Relaxed surfaces of Hf3Sc5N8 (R-3m)

Miller indices refer to the conventional cell with roughly a = 6.4 Å, c = 15.6 Å. A slab's termination, or an adsorbate's site, needn't be the most stable one. Unless it was free, the lattice is the bulk crystal's, which may come from another functional.

A (01-12) slab (6 Hf, 16 N and 10 Sc atoms), relaxed in r2SCAN with the first 16 atoms held:
32
Lattice="6.3715 0 0 0 6.3709 0 0 0 21.792" pbc="T T F"
N 0.046 0 6.265
N 3.142 0 6.251
N 0.039 3.185 6.26
N 3.144 3.185 6.265
Hf 1.598 1.587 6.386
Sc 4.776 1.59 6.357
Hf 1.598 4.783 6.386
Sc 4.776 4.781 6.357
Sc 0.001 0 8.517
Sc 3.186 0 8.517
N 1.58 1.607 8.498
N 4.793 1.607 8.537
Hf 0.001 3.185 8.517
Sc 3.186 3.185 8.517
N 1.58 4.764 8.498
N 4.793 4.764 8.537
Sc 1.585 1.605 10.747
Hf 4.796 1.605 10.747
Sc 1.585 4.766 10.747
Hf 4.796 4.766 10.747
N 3.201 0 10.828
N 6.353 0 10.796
N 3.213 3.185 10.795
N 6.366 3.185 10.797
Hf 3.171 0 12.913
Sc 0.018 3.185 12.95
Sc 0.014 0 12.961
N 1.623 1.567 13.018
N 4.761 1.571 12.99
Sc 3.18 3.185 12.961
N 1.623 4.804 13.018
N 4.761 4.8 12.99

A (01-12) slab (6 Hf, 16 N and 10 Sc atoms), relaxed in r2SCAN with the first 16 atoms held:
32
Lattice="6.3715 0 0 0 6.3709 0 0 0 21.792" pbc="T T F"
Sc 0.011 0 6.334
N 1.619 1.567 6.277
N 4.757 1.571 6.3
Sc 3.175 3.185 6.334
N 1.619 4.804 6.277
N 4.757 4.8 6.3
Hf 3.167 0 6.386
Sc 0.013 3.185 6.361
N 3.207 0 8.507
N 6.345 0 8.522
Sc 1.594 1.593 8.522
Hf 4.78 1.593 8.522
N 3.214 3.185 8.522
N 6.352 3.185 8.537
Sc 1.594 4.778 8.522
Hf 4.78 4.778 8.522
Sc 3.211 0 10.748
Sc 3.199 3.185 10.75
Hf 6.339 3.185 10.747
Sc 6.353 0 10.75
N 1.582 1.601 10.837
N 4.783 1.6 10.793
N 1.582 4.77 10.837
N 4.783 4.771 10.793
Hf 1.594 1.587 12.914
Hf 1.594 4.784 12.914
N 0.04 0 13.031
N 3.136 0 13.047
Sc 4.772 1.59 12.95
N 0.036 3.185 13.032
N 3.139 3.185 13.032
Sc 4.772 4.781 12.95

A (01-12) slab with H added as an adsorbate (1 H, 6 Hf, 16 N and 10 Sc atoms), relaxed in r2SCAN with the first 16 atoms held:
33
Lattice="0 6.3709 0 -6.3715 0 0 0 0 21.792" pbc="T T F"
Sc -6.361 0 6.334
N -4.753 1.567 6.277
N -1.615 1.571 6.3
Sc -3.196 3.185 6.334
N -4.753 4.804 6.277
N -1.615 4.8 6.3
Hf -3.205 0 6.386
Sc -6.358 3.185 6.361
N -3.164 0 8.507
N -0.027 0 8.522
Sc -4.778 1.593 8.522
Hf -1.592 1.593 8.522
N -3.157 3.185 8.522
N -0.02 3.185 8.537
Sc -4.778 4.778 8.522
Hf -1.592 4.778 8.522
Sc -6.361 0.02 10.773
Sc -3.193 0.026 10.763
N -4.794 1.607 10.784
N -1.581 1.603 10.796
Hf -6.364 3.156 10.767
Sc -3.195 3.161 10.773
N -4.788 4.767 10.842
N -1.582 4.765 10.776
Hf -4.774 4.784 12.933
Sc -1.6 4.784 12.94
Sc -1.596 1.588 12.984
N -6.345 3.198 12.985
N -3.22 3.196 13
N -6.337 6.359 13
N -3.223 6.363 13.017
Hf -4.769 1.583 13.184
H -4.82 1.627 15.074

A (01-12) slab with H added as an adsorbate (1 H, 6 Hf, 16 N and 10 Sc atoms), relaxed in r2SCAN with the first 16 atoms held:
33
Lattice="0 6.3709 0 -6.3715 0 0 0 0 21.792" pbc="T T F"
N -6.326 0 6.265
N -3.23 0 6.251
N -6.332 3.185 6.26
N -3.228 3.185 6.265
Hf -4.773 1.587 6.386
Sc -1.595 1.59 6.357
Hf -4.773 4.783 6.386
Sc -1.595 4.781 6.357
Sc -3.185 0 8.517
Sc 0.001 0 8.517
N -4.792 1.607 8.498
N -1.578 1.607 8.537
Sc -3.185 3.185 8.517
Hf 0.001 3.185 8.517
N -4.792 4.764 8.498
N -1.578 4.764 8.537
N -0.025 0 10.802
Sc -4.765 1.578 10.772
Hf -1.608 1.579 10.778
N -3.161 3.186 10.802
N -0.016 3.186 10.783
Sc -4.765 4.794 10.772
Hf -1.608 4.792 10.778
N -3.16 6.37 10.787
Sc -6.35 3.187 12.946
Sc -6.366 0.001 12.999
N -4.76 1.574 12.993
N -1.6 1.586 12.955
Sc -3.194 3.187 12.999
N -4.759 4.798 12.994
N -1.6 4.785 12.954
Hf -3.216 0.001 13.181
H -3.114 0.001 15.07
